Relaxed structures from a DFT study of C on Y's site in YAl3N4 (Cm)

They can include metastable forms and reference structures, such as a clean host or a free molecule. Learned potentials proposed many of the starting structures, and made any amorphous part.

A periodic cell (Al27CN36Y8, charge -1), relaxed in r2SCAN:
72
Lattice="0 -9.8123 0 9.1326 0 5.0285 -8.6343 -4.9061 5.0669" pbc="T T T"
Y 0.124 -6.845 0.139
Y 0.06 -2.934 0.085
N -0.8 -8.762 0.915
C 0.347 -9.405 1.11
N 0.154 -4.872 1.133
N 0.327 -0.952 1.362
Al 2.106 -8.41 2.025
Al 1.822 -4.92 1.992
Al 2.067 -1.526 2.11
Al -1.3 -4.889 2.303
Al -1.359 -11.25 2.398
Al -1.638 -8.244 2.438
N -1.106 -3.176 3.226
N -1.158 -6.577 3.261
N 4.793 -4.964 3.403
N -1.282 -9.76 3.55
N 4.8 -8.204 3.501
N 4.711 -1.739 3.477
N 1.335 -8.236 3.821
N 1.293 -4.929 3.858
N 1.325 -1.623 3.915
N -4.672 -9.835 4.003
N -4.648 -6.564 3.964
N -4.607 -3.287 3.964
Al 0.438 -6.592 4.359
Al 0.45 -3.265 4.385
Al 6.356 -1.672 4.443
Al -5.534 -11.494 4.453
Al 0.4 -9.813 4.471
Al -5.547 -8.184 4.467
Al 6.439 -4.964 4.464
Al -5.574 -4.934 4.509
Al 6.523 -8.31 4.569
Y -2.609 -3.288 4.942
Y -2.664 -6.586 4.969
Y 3.231 -4.898 4.983
Y 3.216 -11.45 5.082
Y 3.261 -8.189 5.057
Y -2.764 -9.859 5.157
N -2.438 -4.937 6.233
N -2.514 -11.554 6.413
N 3.269 -9.821 6.428
N -2.546 -8.163 6.411
N 0.131 -6.599 6.424
N 3.28 -6.504 6.353
N 0.15 -3.303 6.436
N 3.359 -3.3 6.386
N -5.87 -11.528 6.478
N 0.097 -9.839 6.508
N -5.847 -8.171 6.51
N 6.015 -4.916 6.485
N 6.013 -1.606 6.504
N 5.793 -8.168 6.577
N -5.469 -4.983 6.578
Al 4.96 -6.517 7.127
Al -0.781 -4.956 7.122
Al 5.062 -3.284 7.118
Al -0.799 -11.519 7.171
Al 4.959 -9.816 7.165
Al -0.823 -8.189 7.151
Al -4.019 -8.208 7.524
Al 1.834 -6.497 7.519
Al 1.867 -3.356 7.53
Al -3.96 -11.541 7.558
Al 1.803 -9.836 7.559
Al -3.691 -4.954 7.614
N 1.96 -11.501 8.496
N 1.939 -8.17 8.518
N 1.957 -4.928 8.528
N -1.608 -5.015 8.812
N -1.328 -8.207 9.048
N -1.292 -11.511 9.064

A periodic cell (Al27CN36Y8, charge +1), relaxed in HSE06:
72
Lattice="0 -9.8123 0 9.1326 0 5.0285 -8.6343 -4.9061 5.0669" pbc="T T T"
C -0.535 -9.793 0.571
N -0.061 -8.614 1.129
N -0.061 -1.161 1.124
N 0.105 -4.892 1.204
Al 1.811 -8.297 2.015
Al 1.793 -4.889 2.024
Al 1.812 -1.477 2.015
Al -1.359 -4.892 2.348
Al -1.451 -11.371 2.459
Al -1.453 -8.221 2.462
N -1.211 -6.551 3.346
N -1.208 -3.229 3.341
N 4.73 -4.891 3.402
N -1.3 -9.797 3.496
N 4.826 -8.202 3.523
N 4.827 -1.58 3.523
N 1.243 -8.192 3.841
N 1.245 -1.581 3.842
N 1.275 -4.886 3.89
N -4.689 -9.791 3.992
N -4.647 -6.5 3.993
N -4.646 -3.271 3.99
Al 0.406 -6.541 4.365
Al 0.408 -3.232 4.363
Al -5.552 -11.45 4.467
Al 0.341 -9.793 4.456
Al -5.554 -8.134 4.469
Al -5.651 -4.886 4.456
Al 6.359 -4.888 4.465
Al 6.39 -8.13 4.639
Al 6.393 -1.645 4.639
N 7.542 -9.791 4.701
Y 3.178 -11.423 5.005
Y 3.176 -8.164 5.005
Y -2.682 -6.484 5.047
Y 3.21 -4.89 5.018
Y -2.681 -3.296 5.044
Y -8.59 -11.589 5.061
Y -2.78 -9.797 5.108
Y -8.589 -8.005 5.066
N 3.343 -6.536 6.347
N 3.342 -3.242 6.345
N -2.577 -11.487 6.387
N 3.303 -9.794 6.355
N -2.576 -8.108 6.388
N 0.15 -6.56 6.417
N 0.15 -3.217 6.419
N -5.933 -11.498 6.502
N 0.071 -9.794 6.488
N -5.937 -8.087 6.502
N -2.392 -4.89 6.52
N 5.993 -4.888 6.484
N 5.955 -11.445 6.58
N 5.955 -8.141 6.581
N -5.738 -4.886 6.553
Al -0.592 -4.889 6.944
Al -0.855 -11.442 7.133
Al -0.854 -8.148 7.134
Al 5.014 -6.506 7.145
Al 5.015 -3.269 7.143
Al 4.978 -9.793 7.157
Al 1.842 -9.797 7.497
Al 1.886 -6.499 7.503
Al 1.887 -3.284 7.503
Al -4.008 -11.482 7.554
Al -4.005 -8.113 7.556
Al -3.947 -4.891 7.564
N 1.902 -4.891 8.449
N 1.969 -11.438 8.46
N 1.966 -8.157 8.462
N -1.384 -11.438 9.031
N -1.383 -8.149 9.033

A periodic cell (Al27CN36Y8, net moment 1 μB), relaxed in HSE06:
72
Lattice="0 -9.8123 0 9.1326 0 5.0285 -8.6343 -4.9061 5.0669" pbc="T T T"
Y 0.018 -6.754 0.011
Y 0.017 -3.053 0.01
C -0.225 -9.811 1.125
N 0.124 -4.904 1.153
N 0.173 -8.594 1.318
N 0.173 -1.216 1.321
Al 1.8 -4.904 2.015
Al 1.991 -8.259 2.103
Al 1.992 -1.551 2.104
Al -1.324 -4.906 2.335
Al -1.452 -11.379 2.459
Al -1.453 -8.246 2.459
N -1.172 -6.574 3.313
N -1.171 -3.238 3.315
N 4.727 -4.908 3.414
N -1.27 -9.813 3.521
N 4.701 -8.174 3.452
N 4.7 -1.642 3.451
N 1.298 -8.197 3.907
N 1.278 -4.905 3.887
N 1.298 -1.614 3.908
N -4.674 -9.811 3.983
N -4.625 -6.54 3.977
N -4.626 -3.269 3.977
Al 6.36 -8.232 4.444
Al 0.413 -6.549 4.419
Al 6.366 -4.906 4.449
Al 0.414 -3.261 4.42
Al 6.359 -1.581 4.444
Al -5.547 -11.466 4.459
Al 0.384 -9.812 4.493
Al -5.546 -8.157 4.459
Al -5.611 -4.906 4.476
Y -2.658 -6.531 5.012
Y 3.208 -4.905 5.019
Y -2.658 -3.287 5.013
Y 3.208 -11.449 5.067
Y -2.772 -9.815 5.115
Y 3.208 -8.178 5.066
N -2.573 -11.489 6.394
N 3.321 -9.813 6.407
N -2.574 -8.142 6.394
N 3.338 -6.53 6.38
N -2.518 -4.91 6.362
N 3.338 -3.284 6.382
N -5.875 -11.476 6.507
N 0.091 -9.813 6.501
N 5.997 -8.183 6.515
N -5.875 -8.146 6.507
N 0.104 -6.55 6.455
N 6.013 -4.905 6.482
N 0.105 -3.263 6.457
N 5.997 -1.628 6.514
N -5.703 -4.905 6.561
Al -0.85 -11.468 7.133
Al 5.018 -9.811 7.145
Al -0.851 -8.158 7.133
Al 5.035 -6.526 7.13
Al 5.035 -3.285 7.13
Al -0.813 -4.907 7.208
Al -4.031 -11.468 7.528
Al 1.838 -9.814 7.529
Al -4.032 -8.16 7.528
Al 1.85 -6.482 7.524
Al -3.947 -4.908 7.529
Al 1.849 -3.334 7.525
N 1.952 -11.463 8.491
N 1.952 -8.165 8.491
N 1.942 -4.909 8.508
N -1.386 -11.46 9.018
N -1.386 -8.163 9.018
N -1.435 -4.906 9.005

A periodic cell (Al27CN36Y8, charge -1), relaxed in HSE06:
72
Lattice="0 -9.8123 0 9.1326 0 5.0285 -8.6343 -4.9061 5.0669" pbc="T T T"
Y 0.014 -6.776 0.035
Y 0.015 -3.032 0.037
N 0.138 -4.906 1.153
C -0.381 -9.809 1.256
N 0.21 -8.597 1.329
N 0.209 -1.209 1.331
Al 1.812 -4.904 2.006
Al 1.975 -8.286 2.084
Al 1.974 -1.523 2.085
Al -1.313 -4.906 2.337
Al -1.427 -11.277 2.402
Al -1.428 -8.347 2.401
N -1.169 -6.595 3.283
N -1.168 -3.216 3.283
N 4.706 -8.178 3.448
N 4.727 -4.908 3.415
N 4.707 -1.639 3.449
N -1.274 -9.814 3.645
N 1.312 -8.203 3.92
N 1.275 -4.905 3.875
N 1.313 -1.607 3.921
N -4.689 -9.81 3.971
N -4.623 -6.545 3.972
N -4.621 -3.263 3.971
Al 6.359 -8.239 4.443
Al 0.408 -6.562 4.395
Al 0.409 -3.248 4.395
Al 6.359 -1.573 4.443
Al -5.552 -11.467 4.46
Al 0.388 -9.811 4.535
Al -5.552 -8.155 4.46
Al -5.605 -4.905 4.482
Al 6.368 -4.906 4.456
Y -2.642 -6.552 4.986
Y 3.199 -4.907 5.019
Y -2.64 -3.27 4.986
Y 3.221 -11.442 5.064
Y -2.809 -9.816 5.148
Y 3.22 -8.184 5.063
N -2.508 -4.911 6.31
N -2.567 -11.5 6.41
N 3.296 -9.813 6.411
N -2.568 -8.135 6.41
N 0.108 -6.553 6.449
N 3.335 -6.53 6.376
N 0.109 -3.261 6.449
N 3.336 -3.284 6.376
N -5.862 -11.476 6.509
N 0.098 -9.813 6.542
N 5.968 -8.187 6.505
N -5.864 -8.143 6.51
N 6.011 -4.905 6.479
N 5.97 -1.624 6.503
N -5.661 -4.905 6.55
Al -0.846 -11.47 7.147
Al 5.002 -9.811 7.135
Al -0.846 -8.156 7.148
Al 5.039 -6.532 7.122
Al 5.039 -3.279 7.122
Al -0.815 -4.908 7.177
Al -4.037 -11.477 7.527
Al -4.038 -8.151 7.528
Al 1.848 -6.484 7.523
Al -3.914 -4.909 7.515
Al 1.848 -3.333 7.524
Al 1.829 -9.813 7.551
N 1.95 -11.472 8.5
N 1.949 -8.155 8.501
N 1.955 -4.908 8.498
N -1.467 -4.906 8.948
N -1.39 -11.464 9.03
N -1.388 -8.159 9.031

A periodic cell (Al27CN36Y8, net moment 1 μB), relaxed in HSE06:
72
Lattice="0 -9.8123 0 9.1326 0 5.0285 -8.6343 -4.9061 5.0669" pbc="T T T"
C -0.57 -9.794 0.561
N -0.059 -8.585 1.105
N -0.06 -1.189 1.107
N 0.108 -4.888 1.232
Al 1.777 -8.293 1.985
Al 1.795 -4.887 2.041
Al 1.777 -1.481 1.987
Al -1.427 -11.352 2.426
Al -1.426 -8.239 2.427
Al -1.359 -4.89 2.37
N -1.215 -6.555 3.355
N 4.708 -4.891 3.415
N -1.214 -3.225 3.357
N -1.288 -9.797 3.496
N 4.798 -8.19 3.514
N 4.796 -1.592 3.51
N 1.234 -8.184 3.84
N 1.236 -1.589 3.842
N 1.277 -4.887 3.913
N -4.625 -13.077 4
N -4.682 -9.794 3.979
N -4.625 -6.507 4.001
Al 0.391 -6.533 4.401
Al 0.393 -3.241 4.402
Al -5.548 -11.451 4.474
Al 0.343 -9.793 4.456
N 7.566 -9.793 4.454
Al -5.546 -8.137 4.473
Al -5.641 -4.887 4.462
Al 6.344 -4.886 4.464
Al 6.39 -8.153 4.597
Al 6.387 -1.62 4.595
Y 3.171 -11.429 5.003
Y 3.168 -8.162 5.003
Y 3.209 -4.888 5.045
Y -8.601 -11.572 5.058
Y -2.772 -9.798 5.093
Y -8.604 -8.014 5.057
Y -2.656 -6.469 5.08
Y -2.657 -3.312 5.079
N 3.304 -9.795 6.348
N -2.585 -11.472 6.393
N -2.586 -8.123 6.393
N 3.345 -6.545 6.361
N 3.346 -3.233 6.361
N -5.916 -11.483 6.514
N 0.075 -9.794 6.495
N -5.918 -8.102 6.512
N 0.13 -6.552 6.467
N 5.991 -4.887 6.487
N 0.129 -3.223 6.468
N 5.965 -11.432 6.552
N 5.965 -8.156 6.552
N -5.755 -4.887 6.551
N -2.409 -4.89 6.565
Al -0.86 -11.44 7.139
Al 4.989 -9.793 7.138
Al -0.86 -8.148 7.138
Al 5.029 -6.519 7.147
Al 5.029 -3.257 7.148
Al -0.631 -4.888 7.233
Al -4.033 -11.474 7.545
Al 1.849 -9.797 7.501
Al -4.035 -8.122 7.544
Al 1.874 -6.501 7.512
Al 1.874 -3.28 7.511
Al -3.98 -4.89 7.564
N 1.926 -4.89 8.448
N 1.977 -11.433 8.469
N 1.978 -8.162 8.469
N -1.398 -11.43 9.027
N -1.4 -8.153 9.025

A periodic cell (Al27CN36Y8, charge +1), relaxed in DD-RSH-CAM:
72
Lattice="0 -9.8123 0 9.1326 0 5.0285 -8.6343 -4.9061 5.0669" pbc="T T T"
C -0.544 -9.794 0.591
N -0.069 -8.616 1.132
N -0.07 -1.161 1.131
N 0.096 -4.89 1.196
Al 1.816 -8.304 2.018
Al 1.779 -4.889 2.019
Al 1.814 -1.475 2.017
Al -1.359 -4.886 2.344
Al -1.455 -11.363 2.46
Al -1.452 -8.22 2.459
N -1.208 -6.548 3.339
N -1.207 -3.222 3.339
N 4.736 -4.888 3.416
N -1.307 -9.792 3.502
N 4.838 -8.201 3.534
N 4.835 -1.572 3.529
N 1.248 -8.198 3.841
N 1.246 -1.582 3.84
N 1.271 -4.89 3.886
N -4.651 -13.081 3.988
N -4.692 -9.796 3.996
N -4.649 -6.509 3.988
Al 0.406 -6.549 4.349
Al 0.406 -3.232 4.348
Al -5.644 -4.89 4.447
Al -5.562 -11.452 4.465
Al 0.34 -9.796 4.452
Al -5.56 -8.139 4.464
Al 6.365 -4.888 4.471
N 7.535 -9.793 4.738
Al 6.401 -8.133 4.654
Al 6.398 -1.641 4.651
Y 3.177 -11.422 5.004
Y 3.178 -8.172 5.004
Y -2.687 -6.485 5.034
Y 3.2 -4.888 5.018
Y -2.689 -3.297 5.033
Y -8.586 -11.591 5.066
Y -2.787 -9.796 5.114
Y -8.587 -7.998 5.064
N 3.341 -6.539 6.339
N 3.34 -3.24 6.34
N -2.571 -11.489 6.385
N 3.305 -9.796 6.354
N -2.572 -8.105 6.387
N 0.151 -6.559 6.41
N 0.149 -3.221 6.412
N -5.944 -11.5 6.5
N 0.07 -9.796 6.493
N -5.948 -8.09 6.497
N -2.399 -4.891 6.5
N 5.989 -4.887 6.49
N 5.952 -11.447 6.587
N 5.953 -8.14 6.589
N -5.737 -4.89 6.559
Al -0.596 -4.89 6.885
Al -0.856 -11.443 7.134
Al -0.856 -8.148 7.133
Al 5.007 -6.508 7.143
Al 5.006 -3.267 7.144
Al 4.971 -9.793 7.164
Al 1.847 -9.794 7.495
Al 1.892 -6.491 7.505
Al 1.891 -3.284 7.505
Al -3.977 -11.479 7.569
Al -3.976 -8.109 7.571
Al -3.934 -4.885 7.571
N 1.926 -4.888 8.442
N 1.962 -11.436 8.46
N 1.963 -8.152 8.46
N -1.377 -11.439 9.041
N -1.379 -8.146 9.039

A periodic cell (Al27CN36Y8, net moment 1 μB), relaxed in DD-RSH-CAM:
72
Lattice="0 -9.8123 0 9.1326 0 5.0285 -8.6343 -4.9061 5.0669" pbc="T T T"
Y 0.022 -6.752 0.019
Y 0.021 -3.058 0.018
C -0.21 -9.811 1.133
N 0.122 -4.905 1.155
N 0.175 -8.596 1.319
N 0.175 -1.214 1.321
Al 1.797 -4.905 2.014
Al 1.989 -8.258 2.104
Al 1.989 -1.552 2.106
Al -1.322 -4.906 2.336
Al -1.452 -11.378 2.458
Al -1.452 -8.245 2.458
N -1.17 -6.576 3.314
N -1.17 -3.236 3.314
N 4.699 -8.171 3.449
N 4.734 -4.908 3.422
N 4.698 -1.645 3.449
N -1.268 -9.812 3.521
N 1.297 -8.195 3.908
N 1.277 -4.905 3.886
N 1.297 -1.617 3.91
N -4.67 -9.81 3.982
N -4.625 -6.542 3.977
N -4.626 -3.267 3.976
Al 6.355 -8.231 4.433
Al 0.411 -6.548 4.416
Al 6.372 -4.906 4.45
Al 0.409 -3.263 4.417
Al 6.355 -1.581 4.433
Al -5.545 -11.463 4.455
Al 0.387 -9.812 4.491
Al -5.545 -8.159 4.456
Al -5.611 -4.906 4.464
Y -2.66 -6.536 5.009
Y 3.206 -4.909 5.018
Y -2.66 -3.281 5.009
Y 3.205 -11.442 5.065
Y -2.772 -9.816 5.115
Y 3.205 -8.183 5.063
N -2.568 -11.488 6.397
N 3.316 -9.813 6.41
N -2.568 -8.143 6.396
N 3.335 -6.534 6.375
N -2.523 -4.909 6.351
N 3.335 -3.282 6.375
N -5.878 -11.477 6.507
N 0.093 -9.812 6.502
N 5.996 -8.184 6.522
N -5.878 -8.145 6.509
N 0.099 -6.549 6.459
N 6.012 -4.905 6.49
N 0.1 -3.264 6.461
N 5.996 -1.627 6.52
N -5.704 -4.905 6.566
Al -0.848 -11.467 7.136
Al 5.012 -9.811 7.143
Al -0.848 -8.159 7.136
Al 5.028 -6.527 7.129
Al 5.027 -3.284 7.129
Al -0.824 -4.907 7.201
Al -4.02 -11.464 7.531
Al 1.84 -9.814 7.537
Al -4.021 -8.164 7.53
Al 1.853 -6.481 7.524
Al -3.942 -4.908 7.529
Al 1.853 -3.335 7.526
N 1.952 -11.466 8.497
N 1.953 -8.162 8.497
N 1.949 -4.909 8.503
N -1.38 -11.462 9.023
N -1.38 -8.161 9.023
N -1.459 -4.906 8.985

A periodic cell (Al27CN36Y8, charge -1), relaxed in DD-RSH-CAM:
72
Lattice="0 -9.8123 0 9.1326 0 5.0285 -8.6343 -4.9061 5.0669" pbc="T T T"
Y 0.021 -6.78 0.045
Y 0.021 -3.03 0.046
N 0.134 -4.906 1.154
C -0.378 -9.81 1.264
N 0.207 -8.601 1.336
N 0.206 -1.208 1.338
Al 1.805 -4.905 2.011
Al 1.97 -8.283 2.081
Al 1.97 -1.527 2.081
Al -1.309 -4.907 2.341
Al -1.428 -11.279 2.403
Al -1.429 -8.346 2.403
N -1.171 -6.595 3.291
N -1.169 -3.217 3.29
N 4.708 -8.175 3.445
N 4.731 -4.908 3.422
N 4.708 -1.641 3.445
N -1.271 -9.814 3.64
N 1.314 -8.204 3.921
N 1.276 -4.905 3.882
N 1.314 -1.606 3.921
N -4.69 -9.81 3.974
N -4.623 -6.544 3.971
N -4.622 -3.263 3.971
Al 6.358 -8.238 4.433
Al 0.408 -6.564 4.39
Al 0.409 -3.247 4.39
Al 6.358 -1.573 4.434
Al -5.552 -11.469 4.456
Al 0.386 -9.812 4.532
Al -5.552 -8.154 4.455
Al -5.607 -4.906 4.48
Al 6.372 -4.906 4.455
Y -2.646 -6.554 4.983
Y 3.2 -4.907 5.018
Y -2.644 -3.264 4.983
Y 3.22 -11.446 5.061
Y -2.807 -9.816 5.145
Y 3.22 -8.181 5.06
N -2.519 -4.91 6.306
N -2.566 -11.497 6.408
N 3.299 -9.813 6.409
N -2.568 -8.136 6.409
N 3.338 -6.533 6.371
N 3.339 -3.282 6.372
N -5.861 -11.473 6.51
N 0.101 -9.812 6.543
N 5.969 -8.188 6.509
N -5.864 -8.148 6.511
N 0.103 -6.553 6.453
N 6.012 -4.905 6.484
N 0.105 -3.261 6.454
N 5.969 -1.622 6.508
N -5.669 -4.905 6.561
Al -0.848 -11.468 7.146
Al 4.999 -9.811 7.139
Al -0.849 -8.157 7.147
Al 5.036 -6.533 7.123
Al 5.037 -3.277 7.123
Al -0.829 -4.907 7.171
Al -4.027 -11.473 7.531
Al 1.835 -9.813 7.549
Al -4.028 -8.154 7.531
Al 1.855 -6.484 7.521
Al -3.917 -4.908 7.515
Al 1.855 -3.332 7.522
N 1.951 -11.472 8.503
N 1.95 -8.156 8.504
N 1.973 -4.908 8.481
N -1.486 -4.906 8.934
N -1.38 -11.464 9.032
N -1.38 -8.158 9.033

A periodic cell (Al27CN36Y8, net moment 1 μB), relaxed in DD-RSH-CAM:
72
Lattice="0 -9.8123 0 9.1326 0 5.0285 -8.6343 -4.9061 5.0669" pbc="T T T"
C -0.581 -9.794 0.576
N -0.072 -8.587 1.108
N -0.073 -1.189 1.109
N 0.106 -4.89 1.225
Al 1.779 -8.296 1.992
Al 1.79 -4.888 2.037
Al 1.78 -1.478 1.993
Al -1.432 -11.347 2.428
Al -1.431 -8.241 2.427
Al -1.354 -4.888 2.366
N -1.216 -6.553 3.354
N 4.718 -4.888 3.425
N -1.214 -3.223 3.356
N -1.297 -9.795 3.501
N 4.805 -8.193 3.515
N 4.807 -1.584 3.516
N 1.235 -8.185 3.843
N 1.237 -1.59 3.845
N 1.275 -4.888 3.908
N -4.627 -13.075 3.997
N -4.684 -9.793 3.981
N -4.627 -6.51 3.998
Al 0.339 -9.794 4.447
Al 0.388 -6.535 4.387
Al -5.639 -4.887 4.449
Al 0.392 -3.241 4.387
Al -5.55 -11.45 4.47
N 7.556 -9.793 4.496
Al -5.55 -8.136 4.47
Al 6.351 -4.889 4.469
Al 6.393 -8.159 4.604
Al 6.395 -1.617 4.606
Y 3.168 -11.425 4.998
Y 3.167 -8.168 4.998
Y 3.201 -4.887 5.043
Y -8.598 -11.581 5.065
Y -2.78 -9.796 5.098
Y -8.598 -8.011 5.069
Y -2.664 -6.478 5.067
Y -2.664 -3.303 5.067
N 3.302 -9.796 6.348
N -2.579 -11.472 6.394
N -2.578 -8.12 6.395
N 3.346 -6.551 6.351
N 3.346 -3.227 6.352
N -5.923 -11.484 6.509
N 0.076 -9.794 6.498
N -5.923 -8.101 6.509
N 0.128 -6.548 6.466
N -2.419 -4.89 6.536
N 5.993 -4.888 6.494
N 0.127 -3.228 6.467
N 5.963 -11.432 6.56
N 5.963 -8.155 6.558
N -5.759 -4.887 6.555
Al -0.858 -11.442 7.141
Al 4.98 -9.793 7.143
Al -0.858 -8.148 7.142
Al 5.021 -6.52 7.147
Al 5.022 -3.257 7.147
Al -0.643 -4.889 7.186
Al 1.854 -9.795 7.504
Al 1.882 -6.497 7.509
Al 1.881 -3.282 7.509
Al -4.006 -11.47 7.558
Al -4.006 -8.118 7.559
Al -3.969 -4.889 7.561
N 1.946 -4.889 8.433
N 1.976 -11.434 8.47
N 1.975 -8.156 8.472
N -1.395 -11.435 9.034
N -1.393 -8.154 9.036
